Relaxed structures from a DFT study of interstitial W at the Lomer edge dislocation in Si (Fd-3m)

They can include metastable forms and reference structures, such as a clean host or a free molecule. Learned potentials proposed many of the starting structures, and made any amorphous part.

The defect in the dipole's cell (Si560W, charge +2), relaxed in r2SCAN:
561
Lattice="19.118 -19.3038 -1.9265 19.1181 19.3038 1.9234 0 0 15.3992" pbc="T T T"
Si 19.194 -17.25 0
Si 21.212 -15.865 0
Si 17.384 -15.841 0.001
Si 15.895 -11.679 0.004
Si 19.628 -11.739 0
Si 23.468 -11.732 -0.001
Si 12.124 -11.529 0.039
Si 25.449 -10.368 -0.001
Si 14.065 -10.277 0.007
Si 17.786 -10.315 0.001
Si 21.552 -10.343 -0.001
Si 8.271 -6.464 0.003
Si 12.111 -6.466 0.001
Si 15.821 -6.306 0.001
Si 19.526 -6.194 -0.001
Si 23.395 -6.166 -0.001
Si 27.349 -6.037 -0.001
Si 31.276 -6.038 -0.001
Si 10.192 -5.23 0.001
Si 6.488 -5.015 0.001
Si 13.896 -5.017 0
Si 17.576 -4.813 -0.001
Si 21.392 -4.808 -0.001
Si 25.289 -4.74 -0.002
Si 33.337 -4.743 -0.002
Si 29.312 -4.577 -0.001
Si 9.002 -1.239 0.001
Si 11.384 -1.24 0.001
Si 5.411 -0.761 0.001
Si 14.974 -0.761 0
Si 1.543 -0.708 0.001
Si 18.845 -0.711 0
Si 22.717 -0.669 0
Si 35.912 -0.669 -0.002
Si 31.989 -0.565 -0.002
Si 26.642 -0.549 -0.002
Si 18.849 -18.593 1.926
Si 17.58 -14.486 1.925
Si 21.395 -14.495 1.924
Si 19.532 -13.105 1.925
Si 23.395 -13.134 1.924
Si 15.829 -12.99 1.928
Si 10.187 -9.009 1.926
Si 14.049 -8.998 1.933
Si 17.782 -8.981 1.926
Si 21.551 -8.953 1.924
Si 25.448 -8.934 1.924
Si 29.312 -8.928 1.924
Si 8.261 -7.736 1.928
Si 12.122 -7.743 1.923
Si 15.897 -7.615 1.927
Si 19.627 -7.559 1.925
Si 23.47 -7.568 1.924
Si 27.376 -7.484 1.924
Si 10.192 -3.987 1.926
Si 6.582 -3.715 1.926
Si 13.802 -3.717 1.925
Si 17.383 -3.458 1.925
Si 21.21 -3.437 1.923
Si 25.16 -3.343 1.923
Si 33.467 -3.347 1.924
Si 29.315 -3.115 1.922
Si 8.504 -2.472 1.925
Si 11.881 -2.473 1.926
Si 4.985 -2.093 1.926
Si 15.399 -2.094 1.924
Si 19.195 -2.053 1.925
Si 23.054 -2.023 1.924
Si 35.569 -2.021 1.923
Si 27.059 -1.898 1.922
Si 31.569 -1.903 1.924
Si 7.938 1.898 1.926
Si 12.448 1.898 1.925
Si 3.936 2.023 1.926
Si 16.451 2.022 1.925
Si 20.313 2.053 1.925
Si 24.114 2.069 1.937
Si 34.514 2.094 1.925
Si 30.989 2.468 1.919
Si 10.193 3.114 1.925
Si 6.042 3.346 1.925
Si 14.345 3.344 1.926
Si 18.295 3.437 1.927
Si 22.134 3.452 1.933
Si 32.915 3.722 1.936
Si 29.347 4.045 1.901
Si 8.257 7.484 1.925
Si 12.131 7.483 1.925
Si 16.038 7.57 1.926
Si 19.881 7.562 1.927
Si 27.372 7.732 1.93
Si 10.194 8.927 1.925
Si 14.057 8.934 1.925
Si 17.955 8.957 1.924
Si 21.712 9.001 1.93
Si 25.46 9.022 1.922
Si 29.3 9.018 1.919
Si 23.681 13 1.925
Si 16.113 13.135 1.925
Si 19.976 13.113 1.925
Si 18.11 14.499 1.925
Si 21.926 14.493 1.925
Si 27.609 2.401 1.955
Si 25.668 3.739 1.981
Si 23.609 7.651 1.958
Si 19.201 -17.249 3.85
Si 21.216 -15.865 3.849
Si 17.393 -15.842 3.85
Si 19.629 -11.738 3.849
Si 23.469 -11.732 3.849
Si 25.449 -10.368 3.849
Si 14.049 -10.294 3.848
Si 17.785 -10.317 3.85
Si 21.552 -10.343 3.849
Si 12.112 -6.467 3.848
Si 19.528 -6.192 3.849
Si 23.395 -6.165 3.849
Si 27.35 -6.036 3.848
Si 31.276 -6.037 3.848
Si 13.896 -5.019 3.848
Si 21.394 -4.805 3.849
Si 25.289 -4.74 3.849
Si 33.337 -4.743 3.849
Si 29.313 -4.574 3.849
Si 14.972 -0.763 3.85
Si 18.843 -0.71 3.849
Si 35.907 -0.669 3.848
Si 31.971 -0.554 3.847
Si 26.652 -0.546 3.843
Si 16.037 11.733 3.85
Si 23.612 11.686 3.848
Si 22.118 15.848 3.85
Si 18.293 15.869 3.85
Si 20.307 17.254 3.849
Si 15.895 -11.677 3.851
Si 12.12 -11.553 3.853
Si 10.195 -10.281 3.855
Si 8.272 -6.463 3.853
Si 15.822 -6.306 3.853
Si 10.193 -5.231 3.851
Si 6.488 -5.016 3.851
Si 17.577 -4.813 3.851
Si 9.002 -1.24 3.85
Si 11.383 -1.24 3.851
Si 5.41 -0.762 3.851
Si 1.541 -0.709 3.851
Si 22.709 -0.682 3.854
Si 7.544 0.549 3.851
Si 12.84 0.549 3.85
Si 3.603 0.671 3.851
Si 16.782 0.669 3.85
Si 20.656 0.709 3.852
Si 24.516 0.747 3.862
Si 34.1 0.764 3.851
Si 28.149 1.226 3.899
Si 30.523 1.244 3.857
Si 10.193 4.574 3.85
Si 6.169 4.743 3.85
Si 14.218 4.741 3.85
Si 18.111 4.807 3.851
Si 21.927 4.812 3.853
Si 33.018 5.027 3.854
Si 25.613 5.052 3.88
Si 29.284 5.245 3.853
Si 8.231 6.037 3.85
Si 12.155 6.036 3.85
Si 16.109 6.168 3.851
Si 19.975 6.195 3.851
Si 23.671 6.314 3.862
Si 27.385 6.498 3.871
Si 31.227 6.463 3.858
Si 17.956 10.347 3.85
Si 21.719 10.331 3.856
Si 25.46 10.301 3.851
Si 14.058 10.369 3.85
Si 19.873 11.749 3.852
Si 12.13 11.819 3.85
Si 18.85 -18.592 5.774
Si 17.582 -14.484 5.774
Si 21.396 -14.495 5.774
Si 19.533 -13.105 5.774
Si 23.396 -13.134 5.774
Si 15.83 -12.99 5.774
Si 10.194 -8.996 5.775
Si 14.043 -9.01 5.775
Si 17.782 -8.981 5.774
Si 21.551 -8.952 5.774
Si 25.449 -8.933 5.774
Si 29.312 -8.927 5.774
Si 8.258 -7.739 5.776
Si 12.127 -7.737 5.775
Si 15.891 -7.623 5.775
Si 19.627 -7.56 5.773
Si 23.471 -7.567 5.774
Si 27.376 -7.483 5.773
Si 10.193 -3.986 5.775
Si 6.582 -3.716 5.776
Si 13.8 -3.72 5.775
Si 17.384 -3.457 5.774
Si 21.209 -3.441 5.777
Si 25.161 -3.339 5.77
Si 33.466 -3.344 5.773
Si 29.316 -3.112 5.773
Si 8.504 -2.473 5.775
Si 11.881 -2.472 5.776
Si 4.985 -2.094 5.776
Si 15.398 -2.096 5.775
Si 19.197 -2.052 5.775
Si 23.051 -2.027 5.779
Si 35.569 -2.02 5.774
Si 27.063 -1.893 5.774
Si 31.568 -1.898 5.775
Si 7.938 1.898 5.775
Si 12.446 1.898 5.775
Si 3.939 2.023 5.776
Si 16.446 2.022 5.775
Si 20.302 2.052 5.776
Si 24.096 2.097 5.775
Si 34.527 2.098 5.774
Si 27.62 2.494 5.793
Si 31.009 2.484 5.78
Si 10.192 3.113 5.775
Si 6.043 3.346 5.775
Si 14.341 3.344 5.776
Si 18.287 3.437 5.776
Si 22.111 3.458 5.778
Si 25.692 3.722 5.781
Si 32.933 3.723 5.777
Si 29.318 3.993 5.778
Si 8.257 7.484 5.775
Si 12.13 7.483 5.775
Si 16.036 7.57 5.775
Si 19.877 7.564 5.776
Si 23.606 7.633 5.781
Si 27.379 7.768 5.791
Si 10.193 8.927 5.775
Si 14.056 8.935 5.775
Si 17.953 8.957 5.775
Si 21.716 8.992 5.777
Si 25.45 9.019 5.777
Si 23.68 12.999 5.773
Si 16.112 13.135 5.775
Si 19.974 13.114 5.776
Si 18.109 14.501 5.775
Si 21.926 14.492 5.773
Si 19.202 -17.249 7.698
Si 21.216 -15.865 7.698
Si 17.393 -15.842 7.697
Si 15.895 -11.676 7.698
Si 19.628 -11.738 7.698
Si 23.469 -11.732 7.698
Si 12.12 -11.553 7.7
Si 25.449 -10.368 7.699
Si 10.195 -10.281 7.695
Si 14.049 -10.294 7.701
Si 17.785 -10.316 7.699
Si 21.552 -10.344 7.698
Si 8.272 -6.463 7.699
Si 12.111 -6.467 7.702
Si 15.822 -6.307 7.697
Si 19.526 -6.196 7.699
Si 23.397 -6.163 7.698
Si 27.351 -6.035 7.698
Si 31.276 -6.036 7.698
Si 10.193 -5.231 7.7
Si 6.488 -5.016 7.701
Si 13.896 -5.019 7.702
Si 17.577 -4.813 7.699
Si 21.391 -4.811 7.7
Si 25.293 -4.735 7.698
Si 33.336 -4.741 7.698
Si 29.313 -4.574 7.698
Si 9.002 -1.24 7.7
Si 11.383 -1.24 7.7
Si 5.411 -0.762 7.701
Si 14.972 -0.763 7.699
Si 1.542 -0.708 7.7
Si 18.843 -0.711 7.7
Si 22.716 -0.669 7.7
Si 35.907 -0.668 7.698
Si 26.658 -0.545 7.698
Si 31.968 -0.547 7.698
Si 7.544 0.549 7.7
Si 12.84 0.549 7.7
Si 3.603 0.671 7.701
Si 16.781 0.669 7.7
Si 20.653 0.709 7.7
Si 24.525 0.764 7.7
Si 34.1 0.765 7.698
Si 28.125 1.236 7.698
Si 30.507 1.24 7.697
Si 10.193 4.574 7.7
Si 6.169 4.743 7.7
Si 14.216 4.741 7.7
Si 18.108 4.808 7.7
Si 21.922 4.818 7.7
Si 25.601 5.029 7.698
Si 33.02 5.03 7.698
Si 29.314 5.25 7.696
Si 8.231 6.037 7.7
Si 12.154 6.036 7.7
Si 16.107 6.168 7.7
Si 19.971 6.196 7.7
Si 23.673 6.314 7.699
Si 27.387 6.473 7.699
Si 31.236 6.478 7.7
Si 17.955 10.348 7.7
Si 21.719 10.329 7.699
Si 25.451 10.306 7.699
Si 14.057 10.369 7.7
Si 16.036 11.734 7.7
Si 19.873 11.747 7.7
Si 23.607 11.69 7.699
Si 12.13 11.82 7.7
Si 22.118 15.846 7.699
Si 18.292 15.87 7.7
Si 20.308 17.253 7.699
Si 18.849 -18.592 9.623
Si 17.579 -14.486 9.622
Si 21.394 -14.495 9.623
Si 19.531 -13.105 9.623
Si 23.395 -13.134 9.623
Si 15.828 -12.991 9.621
Si 10.187 -9.009 9.625
Si 14.047 -8.999 9.617
Si 17.781 -8.981 9.624
Si 21.551 -8.953 9.622
Si 25.448 -8.934 9.624
Si 29.312 -8.927 9.623
Si 8.261 -7.736 9.624
Si 12.121 -7.743 9.628
Si 15.896 -7.615 9.624
Si 19.627 -7.56 9.625
Si 23.471 -7.567 9.623
Si 27.376 -7.483 9.623
Si 10.192 -3.986 9.625
Si 6.582 -3.715 9.625
Si 13.801 -3.717 9.625
Si 17.383 -3.458 9.624
Si 21.208 -3.44 9.622
Si 25.162 -3.339 9.625
Si 33.466 -3.344 9.623
Si 29.316 -3.112 9.623
Si 8.504 -2.472 9.625
Si 11.88 -2.472 9.626
Si 4.985 -2.093 9.626
Si 15.399 -2.094 9.625
Si 19.195 -2.053 9.625
Si 23.051 -2.027 9.62
Si 35.569 -2.02 9.622
Si 27.063 -1.894 9.621
Si 31.568 -1.898 9.62
Si 7.938 1.898 9.625
Si 12.446 1.898 9.625
Si 3.939 2.024 9.625
Si 16.446 2.022 9.625
Si 20.302 2.052 9.624
Si 24.096 2.097 9.624
Si 34.527 2.098 9.621
Si 27.62 2.493 9.603
Si 31.008 2.484 9.614
Si 10.192 3.113 9.625
Si 6.043 3.346 9.625
Si 14.341 3.344 9.625
Si 18.287 3.437 9.625
Si 22.111 3.458 9.622
Si 25.692 3.722 9.616
Si 32.932 3.723 9.618
Si 29.317 3.993 9.615
Si 8.257 7.484 9.625
Si 12.13 7.484 9.625
Si 16.036 7.57 9.625
Si 19.877 7.564 9.625
Si 23.606 7.633 9.618
Si 27.378 7.768 9.607
Si 10.193 8.927 9.625
Si 14.056 8.935 9.625
Si 17.953 8.957 9.625
Si 21.716 8.992 9.622
Si 25.449 9.02 9.621
Si 23.68 13 9.625
Si 16.112 13.136 9.625
Si 19.974 13.115 9.623
Si 18.109 14.501 9.624
Si 21.926 14.492 9.625
Si 19.194 -17.25 11.549
Si 21.211 -15.865 11.548
Si 17.383 -15.841 11.546
Si 15.894 -11.68 11.545
Si 19.628 -11.739 11.547
Si 23.468 -11.732 11.548
Si 12.122 -11.533 11.517
Si 25.449 -10.368 11.548
Si 14.063 -10.279 11.544
Si 17.785 -10.316 11.549
Si 21.552 -10.343 11.548
Si 8.271 -6.464 11.549
Si 12.111 -6.466 11.55
Si 15.821 -6.306 11.55
Si 19.527 -6.193 11.549
Si 23.394 -6.166 11.548
Si 27.35 -6.036 11.548
Si 31.276 -6.037 11.548
Si 10.192 -5.23 11.55
Si 17.576 -4.813 11.55
Si 21.394 -4.805 11.549
Si 25.289 -4.74 11.548
Si 33.337 -4.743 11.547
Si 29.312 -4.574 11.548
Si 9.002 -1.239 11.55
Si 14.973 -0.762 11.55
Si 18.843 -0.71 11.55
Si 22.709 -0.681 11.545
Si 35.907 -0.669 11.547
Si 31.971 -0.555 11.548
Si 12.84 0.549 11.55
Si 16.782 0.67 11.55
Si 20.655 0.709 11.548
Si 24.517 0.748 11.538
Si 34.1 0.764 11.544
Si 28.149 1.224 11.497
Si 30.523 1.242 11.536
Si 10.193 4.574 11.55
Si 6.169 4.743 11.55
Si 18.111 4.807 11.549
Si 21.927 4.813 11.546
Si 33.017 5.026 11.54
Si 25.613 5.052 11.517
Si 29.284 5.246 11.537
Si 8.231 6.037 11.55
Si 19.975 6.195 11.549
Si 23.671 6.314 11.537
Si 27.384 6.499 11.528
Si 31.227 6.463 11.542
Si 17.956 10.348 11.55
Si 21.719 10.332 11.543
Si 25.459 10.302 11.546
Si 14.058 10.369 11.55
Si 16.037 11.734 11.55
Si 19.873 11.749 11.548
Si 12.13 11.82 11.55
Si 22.117 15.848 11.55
Si 18.292 15.869 11.55
Si 20.307 17.254 11.549
Si 6.488 -5.015 11.55
Si 13.896 -5.017 11.55
Si 11.383 -1.239 11.551
Si 5.411 -0.761 11.551
Si 1.541 -0.708 11.551
Si 26.652 -0.547 11.553
Si 7.544 0.55 11.55
Si 3.603 0.671 11.55
Si 14.218 4.741 11.55
Si 12.155 6.036 11.55
Si 16.109 6.168 11.55
Si 23.611 11.687 11.55
Si 27.612 2.405 13.44
Si 25.668 3.738 13.416
Si 23.608 7.652 13.44
Si 18.851 -18.592 13.474
Si 17.59 -14.492 13.473
Si 21.397 -14.497 13.474
Si 19.536 -13.104 13.473
Si 23.396 -13.134 13.473
Si 15.849 -12.986 13.474
Si 10.186 -9.004 13.475
Si 14.043 -9.004 13.474
Si 17.779 -8.982 13.474
Si 21.549 -8.954 13.473
Si 25.448 -8.934 13.473
Si 29.312 -8.927 13.473
Si 8.258 -7.735 13.476
Si 12.121 -7.74 13.475
Si 15.893 -7.617 13.475
Si 19.625 -7.56 13.474
Si 23.469 -7.568 13.473
Si 27.375 -7.484 13.473
Si 10.192 -3.986 13.475
Si 6.583 -3.716 13.475
Si 13.801 -3.717 13.475
Si 17.383 -3.457 13.474
Si 21.21 -3.437 13.476
Si 25.159 -3.344 13.473
Si 33.467 -3.347 13.472
Si 29.315 -3.115 13.474
Si 8.504 -2.471 13.475
Si 11.88 -2.472 13.475
Si 4.985 -2.093 13.476
Si 15.399 -2.094 13.474
Si 19.196 -2.052 13.474
Si 23.054 -2.023 13.474
Si 35.569 -2.021 13.472
Si 27.059 -1.898 13.474
Si 31.569 -1.903 13.471
Si 7.938 1.899 13.475
Si 12.448 1.898 13.475
Si 3.935 2.024 13.475
Si 16.452 2.022 13.475
Si 20.313 2.052 13.474
Si 24.114 2.07 13.463
Si 34.514 2.095 13.471
Si 30.989 2.467 13.473
Si 10.193 3.114 13.475
Si 6.042 3.346 13.475
Si 14.345 3.344 13.475
Si 18.295 3.437 13.474
Si 22.133 3.451 13.467
Si 32.914 3.722 13.459
Si 29.35 4.048 13.49
Si 8.257 7.484 13.475
Si 12.131 7.483 13.475
Si 16.038 7.57 13.475
Si 19.88 7.562 13.474
Si 27.37 7.732 13.47
Si 10.194 8.927 13.475
Si 14.057 8.935 13.475
Si 17.955 8.957 13.476
Si 21.711 9.001 13.468
Si 25.46 9.023 13.475
Si 29.299 9.016 13.479
Si 23.68 13.001 13.473
Si 16.113 13.136 13.474
Si 19.976 13.113 13.474
Si 18.11 14.5 13.474
Si 21.926 14.493 13.474
Si 7.544 0.549 15.4
Si 12.841 0.549 15.4
Si 3.603 0.671 15.4
Si 16.784 0.67 15.399
Si 20.656 0.71 15.399
Si 24.532 0.762 15.4
Si 34.104 0.763 15.397
Si 28.185 1.175 15.397
Si 30.546 1.229 15.396
W 27.535 3.847 15.399
Si 10.195 4.574 15.4
Si 6.17 4.742 15.4
Si 14.222 4.741 15.4
Si 18.12 4.804 15.4
Si 21.942 4.799 15.399
Si 25.45 5.009 15.398
Si 33.057 4.993 15.397
Si 29.46 5.37 15.393
Si 8.232 6.037 15.4
Si 12.158 6.036 15.4
Si 16.116 6.169 15.4
Si 19.987 6.195 15.4
Si 23.626 6.394 15.399
Si 27.421 6.464 15.4
Si 31.393 6.568 15.403
Si 17.956 10.348 15.4
Si 21.722 10.328 15.399
Si 25.454 10.304 15.398
Si 14.058 10.369 15.4
Si 16.037 11.734 15.399
Si 19.875 11.747 15.399
Si 23.609 11.691 15.399
Si 12.13 11.819 15.399
Si 22.118 15.847 15.399
Si 18.293 15.869 15.4
Si 20.308 17.254 15.399
